Relaxed structures: In0.0625Ga0.9375As0.125P0.875/In0.375Al0.125Ga0.5As on GaAs(001)

Each layer is strained to the substrate's lattice, and an alloy is one quasirandom cell.

Bulk In0.0625Ga0.9375As0.125P0.875, strained in its (001) plane (2 As, 15 Ga, 1 In and 14 P atoms), relaxed in r2SCAN+rVV10:
32
Lattice="7.9917 0 0 0 7.9917 0 0 0 10.6855" pbc="T T T"
Ga 4.041 3.995 0.633
Ga 7.946 4.001 0.616
Ga 3.999 -0.001 0.672
In 7.991 7.986 0.656
As 1.99 4.001 1.992
P 6.001 4.003 1.996
P 2.085 7.983 2.071
P 5.907 7.986 2.072
Ga 6.018 2.01 3.33
Ga 1.971 1.969 3.365
Ga 2.012 6.02 3.398
Ga 5.982 5.984 3.364
As 4.002 2.005 4.715
P 7.984 1.989 4.687
P 4.003 5.99 4.709
P 7.987 6.002 4.688
Ga -0.001 3.998 6.007
Ga 3.995 4.043 6.046
Ga 7.985 7.989 6.025
Ga 4.002 7.948 6.061
P 2.004 4.003 7.332
P 5.987 4.003 7.331
P 1.991 7.984 7.361
P 6 7.984 7.358
Ga 5.978 2.007 8.647
Ga 2.013 2.016 8.657
Ga 2.006 5.976 8.667
Ga 5.987 5.984 8.656
P 7.984 2.084 9.923
P 7.984 5.907 9.925
P 4.003 1.991 10.005
P 4.004 5.999 10.005

A superlattice of the two layers (3 Al, 28 As, 32 Ga, 13 In and 20 P atoms), relaxed in r2SCAN:
96
Lattice="7.9917 0 0 0 7.9917 0 0 0 33.9575" pbc="T T T"
Ga 4.046 4.036 0.714
Ga 7.938 4.054 0.682
In 7.99 7.92 0.653
Ga 4.001 7.939 0.756
As 1.985 4.032 2.044
P 6.005 4.033 2.057
P 2.065 7.949 2.108
P 5.929 7.955 2.111
Ga 6.028 2.004 3.342
Ga 1.962 1.962 3.368
Ga 5.988 5.988 3.429
Ga 2.007 6.021 3.462
As 4 2.001 4.711
P 7.986 1.988 4.699
P 4.003 5.991 4.749
P 7.987 6 4.734
Ga 7.986 0.002 6.034
Ga 0 3.991 6.023
Ga 3.996 4.033 6.056
Ga 4.002 7.954 6.071
P 2.004 3.998 7.335
P 5.989 3.998 7.334
P 1.991 7.987 7.357
P 6.002 7.988 7.354
Ga 2.011 2.01 8.643
Ga 5.984 2.002 8.634
Ga 5.99 5.988 8.642
Ga 2.003 5.98 8.653
P 7.986 2.071 9.904
P 7.985 5.919 9.914
P 4.005 1.987 9.965
P 4.004 6.002 9.973
In 0.002 0 11.347
Ga 4.001 0.005 11.31
Ga 4.041 3.989 11.258
Ga 7.947 3.995 11.254
As 1.998 3.99 12.607
P 5.995 3.99 12.607
P 2.116 0.004 12.73
P 5.882 0.003 12.728
Ga 1.999 1.988 14.016
Ga 5.996 2.029 13.975
Ga 2.039 6 14.001
Ga 5.962 5.961 13.962
P 7.987 6 15.202
P 7.983 1.991 15.275
P 4.009 5.902 15.326
As 4.009 2.096 15.414
In 0.001 4.03 16.764
Ga 4 4.085 16.807
In 4.011 7.918 16.839
In 7.976 7.956 16.779
As 2.094 4.112 18.293
As 5.904 4.104 18.299
As 1.978 7.89 18.418
As 6.012 7.889 18.447
In 2.038 2.043 19.84
In 5.954 2.044 19.856
Ga 5.969 5.949 19.881
Al 2.017 5.96 19.862
As 0.004 5.882 21.245
As 3.988 5.987 21.337
As 0.004 2.107 21.402
As 3.992 1.994 21.515
Ga 3.994 4.031 22.821
Ga 7.991 4.035 22.825
Ga 3.998 7.948 22.828
In 0.002 7.953 22.817
As 1.999 4.007 24.227
As 5.989 4.016 24.228
As 2.103 7.982 24.333
As 5.894 7.984 24.331
Al 2.026 2.031 25.677
Ga 5.954 2.036 25.678
Ga 2.031 5.96 25.67
Ga 5.961 5.968 25.679
As 7.989 1.998 27.026
As 0.003 5.99 26.993
As 3.987 2.108 27.139
As 3.993 5.904 27.102
Ga 3.999 4.033 28.626
In 7.99 4.017 28.645
In 0.003 7.965 28.641
In 3.987 7.979 28.639
As 2.112 4.091 30.139
As 5.881 4.08 30.143
As 1.998 7.906 30.278
As 5.988 7.899 30.251
In 2.046 2.047 31.72
In 5.945 2.023 31.703
Al 2.039 5.952 31.694
Ga 5.94 5.958 31.687
As 7.981 5.87 33.023
As 7.982 2.105 33.248
As 3.996 5.993 33.189
As 4.005 1.983 33.391
